Relaxed crystal structures

NaFePO4 (P21/c), relaxed in r2SCAN+U:
{"group": "P2_1/n", "cell": {"a": 5.352, "b": 10.113, "c": 7.362, "beta": 89.43}, "sites": [["Fe", "4e", 0.2805, 0.1682, 0.0007], ["P", "4e", 0.7847, 0.1008, 0.7747], ["Na", "4e", 0.2757, 0.1201, 0.5122], ["O", "4e", 0.2548, 0.0497, 0.2144], ["O", "4e", 0.195, 0.3572, 0.0834], ["O", "4e", 0.6416, 0.1725, 0.9273], ["O", "4e", 0.0642, 0.1372, 0.7873]]}

Na4CaFe3(PO4)4 (P-1), relaxed in r2SCAN+U:
{"group": "P-1", "cell": {"a": 9.15, "b": 6.898, "c": 5.082, "alpha": 88.48, "beta": 89.23, "gamma": 89.84}, "sites": [["Ca", "1a", 0, 0, 0], ["Fe", "1c", 0, 0.5, 0], ["Fe", "1f", 0.5, 0, 0.5], ["Fe", "1h", 0.5, 0.5, 0.5], ["Na", "2i", 0.8442, 0.2727, 0.5261], ["Na", "2i", 0.3544, 0.2489, 0.9749], ["P", "2i", 0.1803, 0.2448, 0.4773], ["P", "2i", 0.671, 0.2558, 0.0326], ["O", "2i", 0.1241, 0.2594, 0.7651], ["O", "2i", 0.6146, 0.2573, 0.7476], ["O", "2i", 0.3503, 0.2564, 0.46], ["O", "2i", 0.8405, 0.2596, 0.0417], ["O", "2i", 0.1345, 0.0536, 0.3611], ["O", "2i", 0.1154, 0.4167, 0.3164], ["O", "2i", 0.6147, 0.4334, 0.1776], ["O", "2i", 0.6177, 0.0699, 0.1783]]}

Na4Li2Fe3(PO4)4 (P-1), relaxed in r2SCAN+U:
{"group": "P-1", "cell": {"a": 9.103, "b": 6.903, "c": 5.048, "alpha": 92.85, "beta": 93.62, "gamma": 91.5}, "sites": [["Li", "2i", 0.1013, 0.0084, 0.8783], ["Fe", "1c", 0, 0.5, 0], ["Fe", "1f", 0.5, 0, 0.5], ["Fe", "1h", 0.5, 0.5, 0.5], ["Na", "2i", 0.8497, 0.235, 0.575], ["Na", "2i", 0.3563, 0.2723, 0.9534], ["P", "2i", 0.1755, 0.2506, 0.429], ["P", "2i", 0.6729, 0.2448, 0.0504], ["O", "2i", 0.1237, 0.2534, 0.7141], ["O", "2i", 0.6107, 0.2347, 0.7577], ["O", "2i", 0.347, 0.2409, 0.4305], ["O", "2i", 0.842, 0.2656, 0.0743], ["O", "2i", 0.1054, 0.075, 0.2641], ["O", "2i", 0.1344, 0.441, 0.3009], ["O", "2i", 0.605, 0.4204, 0.1905], ["O", "2i", 0.6345, 0.0586, 0.192]]}

Na6Fe3(PO4)4 (P-1), relaxed in r2SCAN+U:
{"group": "P-1", "cell": {"a": 8.925, "b": 7.09, "c": 5.226, "alpha": 97.44, "beta": 90.34, "gamma": 88.96}, "sites": [["Na", "2i", 0.0926, 0.0616, 0.8702], ["Fe", "1c", 0, 0.5, 0], ["Fe", "1f", 0.5, 0, 0.5], ["Fe", "1h", 0.5, 0.5, 0.5], ["Na", "2i", 0.8466, 0.2319, 0.5518], ["Na", "2i", 0.3613, 0.3058, 0.9628], ["P", "2i", 0.1855, 0.2821, 0.4489], ["P", "2i", 0.6813, 0.2196, 0.0371], ["O", "2i", 0.1315, 0.3353, 0.7299], ["O", "2i", 0.6141, 0.1959, 0.7613], ["O", "2i", 0.3597, 0.2515, 0.4532], ["O", "2i", 0.8517, 0.251, 0.0315], ["O", "2i", 0.1078, 0.0991, 0.3372], ["O", "2i", 0.1567, 0.4448, 0.2874], ["O", "2i", 0.6013, 0.3977, 0.1823], ["O", "2i", 0.6561, 0.0461, 0.181]]}

Na8SrCaFe6(PO4)8 (P-1), relaxed in r2SCAN+U:
{"group": "P-1", "cell": {"a": 8.439, "b": 9.145, "c": 8.898, "alpha": 90.17, "beta": 106.55, "gamma": 89.86}, "sites": [["Sr", "1a", 0, 0, 0], ["Ca", "1g", 0, 0.5, 0.5], ["Fe", "1f", 0.5, 0, 0.5], ["Fe", "1e", 0.5, 0.5, 0], ["Fe", "2i", 0.755, 0.9828, 0.274], ["Fe", "2i", 0.7517, 0.5168, 0.7711], ["Na", "2i", 0.1397, 0.8458, 0.4014], ["Na", "2i", 0.1425, 0.6521, 0.8945], ["Na", "2i", 0.6129, 0.8552, 0.9045], ["Na", "2i", 0.6244, 0.6383, 0.4033], ["P", "2i", 0.1276, 0.1732, 0.3568], ["P", "2i", 0.1204, 0.3337, 0.8553], ["P", "2i", 0.6026, 0.1851, 0.8406], ["P", "2i", 0.6062, 0.3163, 0.343], ["O", "2i", 0.2574, 0.1173, 0.5073], ["O", "2i", 0.2549, 0.3863, 0.0044], ["O", "2i", 0.1099, 0.3421, 0.3544], ["O", "2i", 0.1095, 0.1651, 0.8416], ["O", "2i", 0.1787, 0.1287, 0.2137], ["O", "2i", 0.1608, 0.3918, 0.7114], ["O", "2i", 0.9582, 0.1059, 0.3549], ["O", "2i", 0.9507, 0.3916, 0.8649], ["O", "2i", 0.7454, 0.1324, 0.9778], ["O", "2i", 0.7547, 0.3723, 0.4735], ["O", "2i", 0.5908, 0.3554, 0.8438], ["O", "2i", 0.5988, 0.146, 0.3503], ["O", "2i", 0.6204, 0.1399, 0.6792], ["O", "2i", 0.614, 0.3573, 0.1773], ["O", "2i", 0.442, 0.1177, 0.8598], ["O", "2i", 0.4471, 0.3834, 0.3669]]}

Na4CaFe3(PO4)4 (P2/m), relaxed in r2SCAN+U:
{"group": "P2/m", "cell": {"a": 6.854, "b": 5.467, "c": 8.539, "beta": 89.32}, "sites": [["Ca", "1a", 0, 0, 0], ["Fe", "1d", 0.5, 0, 0], ["Fe", "1f", 0, 0.5, 0.5], ["Fe", "1h", 0.5, 0.5, 0.5], ["P", "2m", 0.2439, 0, 0.3451], ["P", "2n", 0.2545, 0.5, 0.8343], ["Na", "2m", 0.2673, 0, 0.683], ["Na", "2n", 0.2546, 0.5, 0.1879], ["O", "2m", 0.0539, 0, 0.2567], ["O", "2m", 0.4168, 0, 0.2276], ["O", "2n", 0.07, 0.5, 0.7342], ["O", "2n", 0.4347, 0.5, 0.7276], ["O", "4o", 0.2549, 0.2338, 0.4493], ["O", "4o", 0.2581, 0.7292, 0.9417]]}

KNa3CaFe3(PO4)4 (Pm), relaxed in r2SCAN:
{"group": "Pm", "cell": {"a": 6.955, "b": 5.478, "c": 8.602, "beta": 88.59}, "sites": [["Ca", "1a", 0.9966, 0, 0.9808], ["Fe", "1a", 0.5123, 0, 0.0076], ["Fe", "1b", 0.002, 0.5, 0.503], ["Fe", "1b", 0.4947, 0.5, 0.4941], ["P", "1a", 0.2426, 0, 0.3297], ["P", "1a", 0.7792, 0, 0.6561], ["P", "1b", 0.2514, 0.5, 0.8334], ["P", "1b", 0.7514, 0.5, 0.1723], ["K", "1a", 0.3251, 0, 0.6734], ["Na", "1a", 0.745, 0, 0.3158], ["Na", "1b", 0.2528, 0.5, 0.1868], ["Na", "1b", 0.7334, 0.5, 0.8147], ["O", "1a", 0.0632, 0, 0.234], ["O", "1a", 0.9797, 0, 0.7168], ["O", "1a", 0.4251, 0, 0.2227], ["O", "1a", 0.6421, 0, 0.8019], ["O", "1b", 0.0671, 0.5, 0.7375], ["O", "1b", 0.9269, 0.5, 0.2771], ["O", "1b", 0.4263, 0.5, 0.7187], ["O", "1b", 0.5678, 0.5, 0.2749], ["O", "2c", 0.2483, 0.2382, 0.4292], ["O", "2c", 0.7422, 0.2328, 0.5571], ["O", "2c", 0.2615, 0.7281, 0.9393], ["O", "2c", 0.7519, 0.728, 0.0661]]}

Na4SrFe3(PO4)4 (Pm), relaxed in r2SCAN+U:
{"group": "Pm", "cell": {"a": 6.983, "b": 5.474, "c": 8.621, "beta": 90.06}, "sites": [["Na", "1a", 0, 0, 0.005], ["Fe", "1a", 0.5228, 0, 0.0092], ["Fe", "1b", 0.0034, 0.5, 0.4969], ["Fe", "1b", 0.5136, 0.5, 0.496], ["P", "1a", 0.2571, 0, 0.3348], ["P", "1a", 0.7628, 0, 0.6594], ["P", "1b", 0.274, 0.5, 0.835], ["P", "1b", 0.7449, 0.5, 0.1681], ["Sr", "1a", 0.2682, 0, 0.6886], ["Na", "1a", 0.7601, 0, 0.3098], ["Na", "1b", 0.2481, 0.5, 0.1828], ["Na", "1b", 0.7674, 0.5, 0.8216], ["O", "1a", 0.0729, 0, 0.2465], ["O", "1a", 0.9446, 0, 0.7536], ["O", "1a", 0.4341, 0, 0.2302], ["O", "1a", 0.5949, 0, 0.7757], ["O", "1b", 0.0952, 0.5, 0.7267], ["O", "1b", 0.9246, 0.5, 0.2737], ["O", "1b", 0.448, 0.5, 0.7242], ["O", "1b", 0.5666, 0.5, 0.2725], ["O", "2c", 0.265, 0.2329, 0.4428], ["O", "2c", 0.7531, 0.2328, 0.5552], ["O", "2c", 0.2768, 0.7304, 0.9368], ["O", "2c", 0.7446, 0.729, 0.0639]]}
